Relaxed crystal structures

Nb2Co2GeSi (R3m), relaxed in r2SCAN:
{"group": "R3m", "cell": {"a": 3.983, "c": 19.528}, "sites": [["Nb", "3a", 0, 0, 0], ["Nb", "3a", 0, 0, 0.5015], ["Co", "3a", 0, 0, 0.1274], ["Co", "3a", 0, 0, 0.6244], ["Si", "3a", 0, 0, 0.2506], ["Ge", "3a", 0, 0, 0.7509]]}

NbCoGe (F-43m), relaxed in PBE0:
{"group": "F-43m", "cell": {"a": 5.64}, "sites": [["Nb", "4a", 0, 0, 0], ["Ge", "4b", 0.5, 0.5, 0.5], ["Co", "4c", 0.25, 0.25, 0.25]]}
